Relaxed point defects in MgCu2I4 (P-3m1)

Each is one defect in a periodic cell, named by the atoms that it adds and removes. Nearby atoms may have rearranged, and its site needn't be the most stable one. Unless it was free, the lattice is the bulk crystal's, which may come from another functional.

Cu in place of one I atom (Cu15I27Mg7, charge -4), loosely relaxed in r2SCAN+rVV10:
49
Lattice="-8.2411 -7.137 0 -10.3014 3.5685 0 0 0 -14.0916" pbc="T T T"
I -8.232 -4.765 -12.515
I -12.37 -4.735 -12.457
I -10.353 -1.182 -12.454
I -6.143 -1.171 -12.473
I -2.048 -1.173 -12.53
I -14.439 -1.1 -12.453
I -8.309 2.39 -12.432
I -10.526 -5.968 -9.305
I -8.425 -2.461 -9.274
I -4.066 -2.374 -9.103
I -16.635 -2.562 -8.986
I -10.318 1.093 -9.01
I -12.675 -2.411 -8.865
I -6.193 0.996 -8.727
Cu -10.434 -1.403 -8.039
Cu -1.921 -0.977 -7.933
Cu -12.272 -4.829 -7.764
Cu -8.192 2.284 -7.733
Cu -6.483 -2.83 -7.646
Cu -15.08 -0.948 -7.635
Cu -7.933 -4.732 -7.186
Cu -9.862 -5.943 -6.565
Cu -10.308 1.548 -6.451
Cu -11.997 -2.569 -6.367
Cu -6.238 1.405 -6.171
Cu -4.701 -2.611 -6.049
Cu -6.135 -4.494 -5.569
Cu -7.751 -2.847 -5.504
I -9.935 -1.27 -5.471
I -2.306 -1.391 -5.391
I -12.134 -4.886 -5.18
I -8.349 2.654 -5.17
Cu -8.368 -5.084 -4.889
I -14.012 -1.466 -4.905
I -6.105 -0.829 -4.746
I -10.252 -5.936 -1.792
I -16.474 -2.331 -1.774
I -10.319 1.214 -1.769
I -12.288 -2.375 -1.706
I -4.115 -2.365 -1.724
I -8.225 -2.334 -1.732
I -6.177 1.248 -1.692
Mg -18.514 -3.556 -0.115
Mg -10.281 -3.558 -0.057
Mg -6.186 -3.536 -0.085
Mg -12.358 0.012 -0.066
Mg -4.115 0.047 -0.073
Mg -14.448 -3.517 -0.013
Mg -8.252 0.022 -0.025

Cu in place of one I atom (Cu15I27Mg7, charge -1, atomic moments summing to 0.6 μB), relaxed in r2SCAN+rVV10:
49
Lattice="-8.2411 -7.137 0 -10.3014 3.5685 0 0 0 -14.0916" pbc="T T T"
I -12.335 -4.753 -12.419
I -8.222 -4.764 -12.415
I -14.398 -1.203 -12.416
I -10.284 -1.198 -12.423
I -6.173 -1.184 -12.43
I -2.033 -1.168 -12.42
I -8.226 2.391 -12.419
I -4.132 -2.444 -9.037
I -10.28 1.083 -8.99
I -6.163 1.197 -8.99
I -10.304 -6.04 -8.89
I -16.536 -2.459 -8.908
I -8.164 -2.408 -8.838
I -12.457 -2.372 -8.692
Cu -2.084 -1.361 -7.836
Cu -6.059 -1.159 -7.8
Cu -8.254 2.252 -7.767
Cu -12.376 -4.93 -7.662
Cu -10.201 -1.215 -7.661
Cu -14.598 -1.144 -7.68
Cu -8.152 -4.865 -7.536
Cu -11.402 -3.005 -6.392
Cu -4.124 -2.288 -6.392
Cu -6.29 1.073 -6.383
Cu -10.388 1.267 -6.402
Cu -10.218 -5.167 -6.274
Cu -8.978 -3.006 -6.231
Cu -16.492 -2.206 -6.236
I -6.345 -1.307 -5.258
I -2.075 -0.929 -5.296
I -8.298 2.448 -5.21
Cu -8.125 -4.961 -5.12
I -14.43 -1.067 -5.134
I -12.618 -4.838 -4.994
I -10.363 -0.985 -5.007
I -10.271 -5.943 -1.716
I -16.485 -2.373 -1.724
I -12.349 -2.376 -1.692
I -8.228 -2.395 -1.725
I -4.098 -2.355 -1.701
I -10.292 1.206 -1.675
I -6.196 1.166 -1.671
Mg -8.22 -7.12 -0.016
Mg -14.405 -3.568 -0.023
Mg -10.281 -3.57 -0.018
Mg -6.162 -3.569 -0.024
Mg -12.348 0.007 -0.006
Mg -8.237 -0.009 -0.009
Mg -4.104 0.004 -0.013

Cu in place of one I atom (Cu15I27Mg7, charge -3, atomic moments summing to 0.5 μB), relaxed in r2SCAN+rVV10:
49
Lattice="-8.2411 -7.137 0 -10.3014 3.5685 0 0 0 -14.0916" pbc="T T T"
I -8.205 -4.749 -12.483
I -14.365 -1.17 -12.468
I -10.259 -1.171 -12.464
I -6.151 -1.184 -12.489
I -2 -1.184 -12.486
I -8.218 2.322 -12.514
I -12.326 -4.768 -12.447
I -16.643 -2.573 -9.43
I -4.149 -2.211 -9.258
I -8.501 -2.242 -9.099
I -10.533 -5.755 -8.987
I -6.288 1.187 -8.954
I -12.791 -2.118 -8.69
I -10.411 1.212 -8.624
Cu -5.197 -4.307 -8.006
Cu -12.59 -4.561 -7.829
Cu -2.389 -0.921 -7.777
Cu -10.494 -1.305 -7.714
Cu -8.173 2.49 -7.727
Cu -7.504 -5.2 -7.294
Cu -6.905 -2.766 -7.184
Cu -10.408 3.082 -6.725
Cu -4.446 -2.433 -6.595
Cu -6.129 1.408 -6.4
Cu -9.736 -5.728 -6.35
Cu -12.208 -2.533 -6.199
Cu -5.922 -4.288 -5.651
Cu -8.372 -3.806 -5.449
I -12.057 -5.002 -5.253
I -2.249 -1.559 -5.271
I -6.199 -0.954 -5.265
I -9.943 -1.707 -5.198
Cu -7.624 -6.009 -5.055
I -8.204 2.47 -5.073
I -14.052 -1.478 -4.656
I -10.272 1.154 -1.773
I -6.109 1.172 -1.752
I -10.232 -5.963 -1.742
I -16.419 -2.406 -1.717
I -12.237 -2.44 -1.656
I -8.176 -2.412 -1.743
I -4.073 -2.397 -1.716
Mg -18.491 -3.582 -0.082
Mg -6.132 -3.575 -0.051
Mg -12.302 -0.008 -0.059
Mg -8.198 -0.028 -0.107
Mg -4.071 -0.001 -0.054
Mg -14.363 -3.593 -0.042
Mg -10.232 -3.586 -0.014

Cu in place of one Mg atom (Cu15I28Mg6, charge -1), relaxed in r2SCAN+rVV10:
49
Lattice="-8.2411 -7.137 0 -10.3014 3.5685 0 0 0 -14.0916" pbc="T T T"
Cu -8.242 -7.115 -14.067
I -6.18 -1.181 -12.461
I -12.377 -4.751 -12.418
I -8.24 -4.764 -12.432
I -14.414 -1.166 -12.42
I -10.295 -1.194 -12.417
I -2.04 -1.169 -12.439
I -8.255 2.396 -12.436
I -10.307 -5.944 -8.953
I -16.484 -2.377 -8.952
I -12.367 -2.375 -8.953
I -8.247 -2.378 -8.955
I -4.127 -2.378 -8.954
I -10.307 1.192 -8.953
I -6.185 1.193 -8.953
Cu -12.367 -4.755 -7.722
Cu -8.246 -4.757 -7.723
Cu -14.426 -1.188 -7.721
Cu -10.306 -1.189 -7.721
Cu -6.187 -1.189 -7.726
Cu -2.066 -1.189 -7.724
Cu -8.246 2.382 -7.722
Cu -10.296 -5.949 -6.376
Cu -16.477 -2.378 -6.374
Cu -12.356 -2.378 -6.373
Cu -8.238 -2.378 -6.378
Cu -4.116 -2.379 -6.376
Cu -10.297 1.191 -6.375
Cu -6.174 1.188 -6.376
I -12.357 -4.759 -5.146
I -8.236 -4.758 -5.145
I -14.417 -1.189 -5.144
I -10.296 -1.189 -5.145
I -6.177 -1.192 -5.146
I -2.058 -1.19 -5.145
I -8.235 2.377 -5.145
I -10.291 -5.957 -1.658
I -16.512 -2.391 -1.659
I -8.253 -2.366 -1.681
I -4.133 -2.39 -1.679
I -10.308 1.209 -1.663
I -6.168 1.188 -1.683
I -12.368 -2.379 -1.64
Mg -14.486 -3.559 -0.002
Mg -10.278 -3.621 0.001
Mg -6.219 -3.615 -0.011
Mg -4.062 0 -0.007
Mg -12.327 0.058 0
Mg -8.272 0.063 -0.011

Mg in place of one I atom (Cu14I27Mg8, charge +1), relaxed in r2SCAN+rVV10:
49
Lattice="-8.2411 -7.137 0 -10.3014 3.5685 0 0 0 -14.0916" pbc="T T T"
I -12.318 -4.785 -12.485
I -8.238 -4.762 -12.521
I -14.44 -1.206 -12.492
I -10.278 -1.202 -12.502
I -6.21 -1.205 -12.501
I -2.055 -1.17 -12.488
I -8.245 2.426 -12.494
I -12.383 -2.389 -8.965
I -4.108 -2.377 -8.969
I -6.18 1.173 -8.954
I -10.288 1.174 -8.948
I -10.236 -5.919 -8.754
I -16.555 -2.363 -8.767
I -8.238 -2.442 -8.762
Cu -12.413 -4.745 -7.733
Cu -14.386 -1.182 -7.745
Cu -10.37 -1.165 -7.725
Cu -6.114 -1.171 -7.726
Cu -2.066 -1.244 -7.729
Cu -8.226 2.304 -7.715
Cu -8.218 -4.738 -7.262
Cu -12.442 -2.419 -6.387
Cu -4.077 -2.343 -6.39
Cu -10.263 1.139 -6.369
Cu -6.142 1.146 -6.372
Cu -10.104 -5.893 -6.158
Cu -8.274 -2.48 -6.183
Cu -16.619 -2.354 -6.175
I -12.299 -4.801 -5.153
I -14.488 -1.162 -5.16
I -10.363 -1.266 -5.14
I -6.195 -1.246 -5.142
I -2 -1.182 -5.142
I -8.218 2.375 -5.135
Mg -8.211 -4.71 -4.621
I -10.258 -5.942 -1.811
I -8.239 -2.457 -1.838
I -16.54 -2.362 -1.812
I -12.364 -2.387 -1.752
I -10.29 1.185 -1.752
I -6.19 1.182 -1.757
I -4.118 -2.369 -1.744
Mg -14.382 -3.589 -0.055
Mg -10.307 -3.572 -0.074
Mg -6.17 -3.571 -0.072
Mg -12.359 -0.003 -0.059
Mg -8.242 0.041 -0.062
Mg -4.148 -0.023 -0.057
Mg -10.308 3.557 -0.067

Mg in place of one I atom (Cu14I27Mg8, charge -1), relaxed in r2SCAN+rVV10:
49
Lattice="-8.2411 -7.137 0 -10.3014 3.5685 0 0 0 -14.0916" pbc="T T T"
I -6.165 -1.232 -12.453
I -12.304 -4.803 -12.441
I -8.205 -4.782 -12.433
I -14.382 -1.25 -12.416
I -10.286 -1.221 -12.447
I -2.036 -1.216 -12.448
I -8.197 2.348 -12.401
I -4.148 -2.377 -9.068
I -10.392 -5.994 -8.968
I -8.216 -2.25 -9.003
I -10.311 1.248 -8.994
I -6.232 1.285 -9.03
I -16.594 -2.342 -8.758
I -12.437 -2.276 -8.84
Cu -6.108 -1.103 -7.894
Cu -12.458 -4.78 -7.797
Cu -2.142 -1.239 -7.812
Cu -10.193 -1.062 -7.75
Cu -14.546 -1.075 -7.722
Cu -8.274 2.358 -7.702
Cu -7.97 -4.727 -7.225
Cu -10.239 -4.835 -6.586
Cu -11.519 -2.783 -6.471
Cu -4.112 -2.35 -6.435
Cu -6.234 1.049 -6.44
Cu -10.38 1.325 -6.415
Cu -9.017 -2.822 -6.298
Cu -16.565 -2.291 -5.852
I -6.329 -1.374 -5.34
I -2.087 -0.989 -5.261
I -14.316 -1.149 -5.183
I -12.519 -4.871 -5.12
I -8.203 2.301 -5.144
I -10.359 -0.931 -5.024
Mg -8.347 -5.031 -4.748
I -10.239 -5.975 -1.74
I -8.195 -2.459 -1.731
I -16.405 -2.436 -1.7
I -12.327 -2.43 -1.714
I -4.087 -2.421 -1.713
I -6.163 1.13 -1.706
I -10.259 1.163 -1.691
Mg -14.367 -3.626 -0.008
Mg -10.264 -3.598 -0.023
Mg -6.125 -3.627 -0.024
Mg -4.11 -0.058 -0.032
Mg -12.337 -0.045 -0.027
Mg -8.218 -0.031 -0.02
Mg -10.24 3.535 -0.007

Mg in place of one Cu atom (Cu13I28Mg8, charge +1), relaxed in r2SCAN+rVV10:
49
Lattice="-8.2411 -7.137 0 -10.3014 3.5685 0 0 0 -14.0916" pbc="T T T"
Mg -10.31 -3.565 -14.087
Mg -6.175 -3.566 -14.088
Mg -10.302 3.558 -14.089
I -12.368 -4.753 -12.412
I -8.24 -4.757 -12.39
I -14.416 -1.187 -12.411
I -10.297 -1.185 -12.41
I -6.171 -1.184 -12.409
I -2.062 -1.19 -12.413
I -8.239 2.373 -12.412
I -10.496 -6.057 -9.009
I -16.298 -2.493 -9.005
I -8.239 -2.177 -9.004
I -12.318 -2.383 -8.93
I -4.144 -2.417 -8.928
I -10.33 1.225 -8.924
I -6.188 1.187 -8.919
Mg -8.245 -4.772 -8.214
Cu -12.46 -4.697 -7.655
Cu -2.095 -1.298 -7.653
Cu -14.312 -1.169 -7.657
Cu -10.377 -1.117 -7.659
Cu -6.078 -1.142 -7.655
Cu -8.255 2.266 -7.654
Cu -10.494 -6.063 -6.39
Cu -16.288 -2.5 -6.388
Cu -8.229 -2.176 -6.386
Cu -12.351 -2.373 -6.329
Cu -4.113 -2.391 -6.327
Cu -10.305 1.184 -6.323
Cu -6.174 1.183 -6.319
I -8.243 -4.77 -5.484
I -12.361 -4.751 -5.096
I -14.415 -1.199 -5.097
I -10.297 -1.192 -5.098
I -6.166 -1.198 -5.096
I -2.058 -1.199 -5.094
I -8.243 2.365 -5.094
I -10.295 -5.943 -1.675
I -16.496 -2.378 -1.676
I -12.369 -2.384 -1.677
I -8.244 -2.399 -1.677
I -4.122 -2.381 -1.676
I -10.303 1.181 -1.679
I -6.182 1.186 -1.675
Mg -14.429 -3.567 -0.003
Mg -12.361 -0.002 -0.004
Mg -8.238 -0.008 -0.005
Mg -4.117 0.002 -0.004
